Relaxed structures: Pm-3m NbIr3(110) on Pnma Ca3SiO(100)

3 cells of NbIr3(110) on 1 of Ca3SiO(100), with [1-11] along [001]; the film is strained by −1.2% and −1.6% in the plane and +0.9% along its normal. The learned potential PET-MAD placed the film on the substrate, for up to three pairs of terminations. DFT then relaxed up to 6 Å on each side of the interface, with the rest of the substrate held and the rest of the film rigid, and the same atoms of each slab alone.

The interface (42 Ca, 45 Ir, 15 Nb, 14 O and 14 Si atoms), relaxed in r2SCAN+rVV10:
130
Lattice="6.652 0 0 0 9.3745 0 0 0 50.4" pbc="T T F"
Ca 5.477 0.033 7.243
Ca 5.481 4.658 7.244
O 3.501 0.025 8.45
Ca 3.089 2.345 8.371
O 3.502 4.664 8.449
Ca 3.345 7.03 8.485
Si 6.503 7.036 8.63
Si 6.562 2.344 8.685
Ca 1.514 4.781 9.899
Ca 1.516 9.281 9.898
Ca 4.82 0.141 10.328
Ca 4.82 4.543 10.328
O 6.646 0.004 11.804
Ca 0.231 2.344 11.806
Si 3.294 2.345 11.843
O 6.646 4.683 11.804
Si 3.283 7.032 11.769
Ca 6.483 7.031 11.778
Ca 1.707 4.842 13.384
Ca 1.707 9.219 13.384
Ca 5.033 0.155 13.473
Ca 5.033 4.532 13.473
O 3.326 0 15.087
Ca 3.108 2.344 15.084
Si 6.649 2.344 15.103
O 3.326 4.687 15.087
Si 0.003 7.031 15.07
Ca 3.544 7.031 15.09
Ca 1.619 4.842 16.701
Ca 1.619 9.219 16.701
Ca 4.945 0.155 16.789
Ca 4.945 4.532 16.789
O 0 0 18.403
Ca 0.218 2.344 18.4
Si 3.329 2.344 18.419
O 0 4.687 18.403
Si 3.323 7.031 18.386
Ca 6.434 7.031 18.406
Ca 1.707 4.842 20.016
Ca 1.707 9.219 20.016
Ca 5.033 0.155 20.105
Ca 5.033 4.532 20.105
O 3.326 0 21.719
Ca 3.108 2.344 21.716
Si 6.649 2.344 21.735
O 3.326 4.687 21.719
Si 0.003 7.031 21.702
Ca 3.544 7.031 21.722
Ca 1.619 4.842 23.333
Ca 1.619 9.219 23.333
Ca 4.945 0.155 23.421
Ca 4.945 4.532 23.421
Si 3.399 7.042 24.875
Ca 0.125 2.324 24.981
Si 3.352 2.351 24.978
O 0.047 0 25.107
O 0.045 4.668 25.115
Ca 6.44 7.029 25.116
Ca 2.096 4.824 26.268
Ca 2.071 9.275 26.346
Ca 5.183 4.518 27.068
Ca 5.234 9.371 27.18
O 3.226 4.618 28.099
O 3.243 9.319 28.148
Si 6.553 6.912 28.723
Ca 3.541 6.952 28.758
Ca 3.482 2.327 28.861
Ca 1.258 4.448 29.187
Si 6.333 2.007 29.265
Ca 1.407 9.126 29.442
Ir 5.684 8.064 30.84
Ir 1.264 6.604 30.92
Ir 3.646 0.33 31.04
Ir 1.389 2.032 30.963
Ir 5.679 3.506 30.953
Ir 3.525 4.992 31.061
Nb 5.8 1.151 32.183
Nb 3.502 7.347 32.187
Nb 1.314 4.291 32.315
Ir 5.76 5.834 32.33
Ir 1.325 8.975 32.34
Ir 3.555 2.687 32.358
Ir 3.541 0.363 33.713
Ir 1.32 1.927 33.724
Ir 5.767 3.481 33.726
Ir 3.543 5.049 33.726
Ir 1.327 6.629 33.704
Ir 5.754 8.185 33.688
Nb 3.541 2.699 35.046
Nb 5.766 5.84 35.022
Nb 1.317 8.959 35.037
Ir 5.757 1.142 35.068
Ir 1.325 4.274 35.081
Ir 3.542 7.395 35.081
Ir 3.541 0.364 36.454
Ir 1.325 1.927 36.452
Ir 5.759 3.489 36.454
Ir 3.542 5.052 36.452
Ir 1.324 6.614 36.454
Ir 5.76 8.176 36.452
Nb 5.76 1.145 37.84
Ir 3.543 2.708 37.84
Nb 1.325 4.27 37.84
Ir 5.76 5.833 37.84
Nb 3.542 7.395 37.84
Ir 1.325 8.957 37.84
Ir 3.545 0.361 39.224
Ir 1.32 1.929 39.224
Ir 5.762 3.485 39.224
Ir 3.537 5.054 39.224
Ir 1.328 6.61 39.224
Ir 5.755 8.178 39.224
Ir 5.759 1.143 40.638
Nb 3.541 2.708 40.607
Ir 1.325 4.268 40.638
Nb 5.758 5.833 40.607
Ir 3.542 7.393 40.638
Nb 1.324 8.957 40.607
Ir 3.546 0.357 42.058
Ir 1.316 1.929 42.06
Ir 5.763 3.482 42.058
Ir 3.533 5.054 42.06
Ir 1.329 6.607 42.058
Ir 5.751 8.179 42.06
Ir 3.544 2.703 43.24
Ir 5.762 5.828 43.24
Ir 1.327 8.953 43.24
Nb 5.758 1.143 43.264
Nb 1.324 4.268 43.264
Nb 3.541 7.392 43.264

The strained slab of Pm-3m NbIr3(110) alone (45 Ir and 15 Nb atoms), relaxed in r2SCAN+rVV10:
60
Lattice="6.652 0 0 0 9.3745 0 0 0 25.6" pbc="T T F"
Ir 3.54 0.307 6.686
Ir 1.297 1.903 6.685
Ir 5.757 3.432 6.686
Ir 3.514 5.028 6.686
Ir 1.323 6.557 6.686
Ir 5.732 8.153 6.686
Nb 5.745 1.105 7.884
Nb 1.31 4.23 7.884
Nb 3.528 7.355 7.884
Ir 3.527 2.668 7.969
Ir 5.745 5.793 7.969
Ir 1.31 8.918 7.969
Ir 3.529 0.328 9.366
Ir 1.309 1.883 9.365
Ir 5.746 3.453 9.366
Ir 3.526 5.007 9.365
Ir 1.311 6.578 9.366
Ir 5.743 8.132 9.365
Ir 5.745 1.105 10.733
Nb 3.528 2.668 10.697
Ir 1.31 4.23 10.733
Nb 5.745 5.793 10.697
Ir 3.527 7.355 10.733
Nb 1.31 8.917 10.697
Ir 3.527 0.324 12.098
Ir 1.31 1.886 12.096
Ir 5.744 3.449 12.098
Ir 3.528 5.011 12.096
Ir 1.31 6.574 12.098
Ir 5.745 8.136 12.096
Nb 5.745 1.105 13.484
Ir 3.528 2.667 13.485
Nb 1.311 4.229 13.484
Ir 5.746 5.792 13.485
Nb 3.528 7.354 13.484
Ir 1.311 8.917 13.485
Ir 3.531 0.32 14.868
Ir 1.306 1.889 14.868
Ir 5.748 3.445 14.868
Ir 3.523 5.013 14.868
Ir 1.313 6.57 14.868
Ir 5.74 8.138 14.868
Ir 5.745 1.103 16.282
Nb 3.527 2.667 16.251
Ir 1.31 4.228 16.282
Nb 5.744 5.792 16.251
Ir 3.527 7.353 16.282
Nb 1.309 8.917 16.251
Ir 3.532 0.317 17.702
Ir 1.302 1.889 17.705
Ir 5.749 3.442 17.702
Ir 3.519 5.013 17.705
Ir 1.315 6.567 17.702
Ir 5.736 8.138 17.705
Nb 5.744 1.103 18.909
Ir 3.53 2.663 18.884
Nb 1.309 4.227 18.909
Ir 5.747 5.788 18.884
Nb 3.527 7.352 18.909
Ir 1.312 8.913 18.884

The interface (42 Ca, 45 Ir, 15 Nb, 14 O and 14 Si atoms), relaxed in r2SCAN+rVV10:
130
Lattice="6.652 0 0 0 9.3745 0 0 0 50.4" pbc="T T F"
Ca 1.133 4.714 7.23
Ca 1.132 9.354 7.229
Ca 3.561 7.03 8.333
Ca 3.322 2.344 8.443
O 3.124 4.708 8.42
O 3.124 9.35 8.419
Si 0.129 2.345 8.636
Si 0.075 7.033 8.673
Ca 5.101 0.086 9.939
Ca 5.102 4.599 9.939
Ca 1.805 4.823 10.281
Ca 1.804 9.234 10.28
Ca 0.161 2.344 11.77
Si 3.381 2.345 11.777
O 0.014 4.689 11.8
Si 3.365 7.034 11.807
Ca 6.421 7.03 11.805
O 0.014 9.372 11.8
Ca 1.707 4.842 13.38
Ca 1.707 9.219 13.38
Ca 5.033 0.155 13.469
Ca 5.033 4.532 13.469
O 3.326 0 15.083
Ca 3.108 2.344 15.08
Si 6.649 2.344 15.099
O 3.326 4.687 15.083
Si 0.003 7.031 15.066
Ca 3.544 7.031 15.086
Ca 1.619 4.842 16.696
Ca 1.619 9.219 16.696
Ca 4.945 0.155 16.785
Ca 4.945 4.532 16.785
O 0 0 18.399
Ca 0.218 2.344 18.396
Si 3.329 2.344 18.415
O 0 4.687 18.399
Si 3.323 7.031 18.382
Ca 6.434 7.031 18.402
Ca 1.707 4.842 20.012
Ca 1.707 9.219 20.012
Ca 5.033 0.155 20.101
Ca 5.033 4.532 20.101
O 3.326 0 21.715
Ca 3.108 2.344 21.712
Si 6.649 2.344 21.731
O 3.326 4.687 21.715
Si 0.003 7.031 21.698
Ca 3.544 7.031 21.718
Ca 1.619 4.842 23.328
Ca 1.619 9.219 23.328
Ca 4.945 0.155 23.417
Ca 4.945 4.532 23.417
Si 3.224 2.337 24.897
Si 3.272 7.015 24.972
Ca 6.524 7.05 24.978
Ca 0.205 2.337 25.093
O 6.586 4.704 25.111
O 6.575 9.37 25.108
Ca 4.57 4.529 26.322
Ca 4.567 0.098 26.388
Ca 1.482 4.838 27.026
Ca 1.398 0.009 27.184
O 3.413 4.767 28.126
O 3.379 0.059 28.169
Si 0.064 2.468 28.741
Ca 3.076 2.438 28.799
Ca 3.14 7.044 28.892
Ca 5.392 4.951 29.225
Si 0.314 7.414 29.338
Ca 5.201 0.262 29.479
Ir 0.938 1.315 30.871
Ir 5.36 2.78 30.956
Ir 0.949 5.877 30.997
Ir 5.235 7.353 31.004
Ir 3.103 4.391 31.101
Ir 2.973 9.046 31.08
Nb 3.122 2.033 32.222
Nb 0.823 8.229 32.232
Ir 5.298 0.406 32.378
Ir 0.866 3.545 32.365
Nb 5.313 5.091 32.354
Ir 3.071 6.693 32.401
Ir 0.871 1.195 33.727
Ir 5.298 2.751 33.741
Ir 3.082 4.33 33.767
Ir 0.858 5.898 33.769
Ir 5.305 7.453 33.766
Ir 3.085 9.017 33.755
Nb 5.308 0.421 35.077
Ir 3.083 1.985 35.12
Nb 0.86 3.539 35.061
Ir 5.3 5.105 35.121
Nb 3.085 6.68 35.086
Ir 0.868 8.238 35.108
Ir 0.866 1.203 36.494
Ir 5.301 2.766 36.492
Ir 3.083 4.328 36.494
Ir 0.866 5.891 36.492
Ir 5.3 7.453 36.494
Ir 3.084 9.015 36.492
Ir 5.302 0.422 37.88
Nb 3.084 1.984 37.88
Ir 0.867 3.547 37.88
Nb 5.301 5.109 37.88
Ir 3.084 6.671 37.88
Nb 0.867 8.234 37.88
Ir 0.869 1.2 39.264
Ir 5.296 2.768 39.264
Ir 3.086 4.324 39.264
Ir 0.862 5.893 39.264
Ir 5.304 7.449 39.264
Ir 3.079 9.018 39.264
Nb 5.3 0.422 40.647
Nb 0.865 3.547 40.647
Nb 3.083 6.672 40.647
Ir 3.083 1.982 40.678
Ir 5.301 5.107 40.678
Ir 0.866 8.232 40.678
Ir 0.87 1.196 42.098
Ir 5.292 2.768 42.1
Ir 3.088 4.321 42.098
Ir 0.857 5.893 42.1
Ir 5.305 7.446 42.098
Ir 3.075 9.018 42.1
Ir 5.303 0.418 43.28
Nb 3.083 1.982 43.304
Ir 0.868 3.542 43.28
Nb 5.3 5.107 43.304
Ir 3.086 6.667 43.28
Nb 0.865 8.231 43.304

The interface (42 Ca, 45 Ir, 15 Nb, 14 O and 14 Si atoms), relaxed in r2SCAN+rVV10:
130
Lattice="6.652 0 0 0 9.3745 0 0 0 50.4" pbc="T T F"
Ca 5.628 0.009 7.337
Ca 0.983 4.698 7.321
Ca 3.203 2.325 8.49
O 2.995 4.676 8.486
Ca 3.449 6.996 8.494
O 3.622 9.363 8.504
Si 0.02 2.321 8.749
Si 6.605 7.003 8.746
Ca 1.603 9.251 10.007
Ca 5.02 4.564 10.066
Ca 4.888 0.121 10.397
Ca 1.727 4.808 10.359
Ca 0.203 2.337 11.882
Si 3.336 2.372 11.89
O 6.641 4.684 11.899
Ca 6.446 7.028 11.884
Si 3.318 7.051 11.863
O 0.016 9.372 11.896
Ca 1.707 4.842 13.473
Ca 1.707 9.219 13.473
Ca 5.033 0.155 13.561
Ca 5.033 4.532 13.561
O 3.326 0 15.175
Ca 3.108 2.344 15.172
Si 6.649 2.344 15.191
O 3.326 4.687 15.175
Si 0.003 7.031 15.159
Ca 3.544 7.031 15.178
Ca 1.619 4.842 16.788
Ca 1.619 9.219 16.788
Ca 4.945 0.155 16.877
Ca 4.945 4.532 16.877
O 0 0 18.491
Ca 0.218 2.344 18.488
Si 3.329 2.344 18.507
O 0 4.687 18.491
Si 3.323 7.031 18.474
Ca 6.434 7.031 18.494
Ca 1.707 4.842 20.105
Ca 1.707 9.219 20.105
Ca 5.033 0.155 20.193
Ca 5.033 4.532 20.193
O 3.326 0 21.807
Ca 3.108 2.344 21.804
Si 6.649 2.344 21.823
O 3.326 4.687 21.807
Si 0.003 7.031 21.791
Ca 3.544 7.031 21.81
Ca 1.619 4.842 23.421
Ca 1.619 9.219 23.421
Ca 4.945 0.155 23.509
Ca 4.945 4.532 23.509
O 0.011 0.027 25.118
Si 3.317 2.337 25.123
O 6.629 4.672 25.122
Si 3.318 7.007 25.069
Ca 6.494 7.041 25.135
Ca 0.16 2.353 25.152
Ca 1.907 9.313 26.506
Ca 4.772 4.619 26.561
Ca 1.59 4.761 27.039
Ca 5.079 0.083 27.082
Si 6.637 7.068 28.16
O 3.153 0.006 28.388
O 3.495 4.725 28.405
Si 0.003 2.382 28.641
Ca 3.352 7.056 28.631
Ca 3.287 2.372 28.817
Ca 5.631 4.992 29.379
Ca 1.038 9.127 29.364
Ir 1.131 6.352 30.711
Ir 5.526 7.769 30.711
Ir 3.412 0.056 30.793
Ir 1.156 1.816 30.827
Ir 5.477 2.918 30.82
Ir 3.241 4.69 30.791
Nb 3.326 7.06 32.009
Nb 5.552 0.735 32.105
Nb 1.099 4.008 32.101
Ir 3.321 2.372 32.201
Ir 5.53 5.468 32.177
Ir 1.12 8.651 32.176
Ir 3.327 0.022 33.509
Ir 3.321 4.721 33.508
Ir 1.12 6.296 33.511
Ir 5.53 7.822 33.512
Ir 1.102 1.595 33.567
Ir 5.546 3.147 33.563
Ir 5.536 0.798 34.909
Nb 3.324 2.372 34.871
Ir 1.112 3.945 34.908
Nb 5.551 5.487 34.87
Ir 3.325 7.059 34.9
Nb 1.098 8.629 34.871
Ir 3.324 0.028 36.283
Ir 1.107 1.59 36.281
Ir 5.542 3.153 36.283
Ir 3.325 4.715 36.281
Ir 1.107 6.278 36.283
Ir 5.542 7.84 36.281
Nb 5.542 0.809 37.669
Ir 3.325 2.371 37.67
Nb 1.108 3.933 37.669
Ir 5.543 5.496 37.67
Nb 3.325 7.058 37.669
Ir 1.108 8.621 37.67
Ir 3.328 0.024 39.053
Ir 1.103 1.593 39.053
Ir 5.545 3.149 39.053
Ir 3.32 4.717 39.053
Ir 1.11 6.274 39.053
Ir 5.537 7.842 39.053
Nb 3.324 2.372 40.436
Nb 5.541 5.496 40.436
Nb 1.106 8.621 40.436
Ir 5.542 0.807 40.467
Ir 1.107 3.932 40.467
Ir 3.324 7.056 40.467
Ir 3.329 0.021 41.887
Ir 1.099 1.593 41.89
Ir 5.546 3.146 41.887
Ir 3.316 4.717 41.89
Ir 1.111 6.271 41.887
Ir 5.533 7.842 41.89
Nb 5.541 0.806 43.094
Ir 3.327 2.367 43.069
Nb 1.106 3.931 43.094
Ir 5.544 5.492 43.069
Nb 3.324 7.056 43.094
Ir 1.109 8.617 43.069
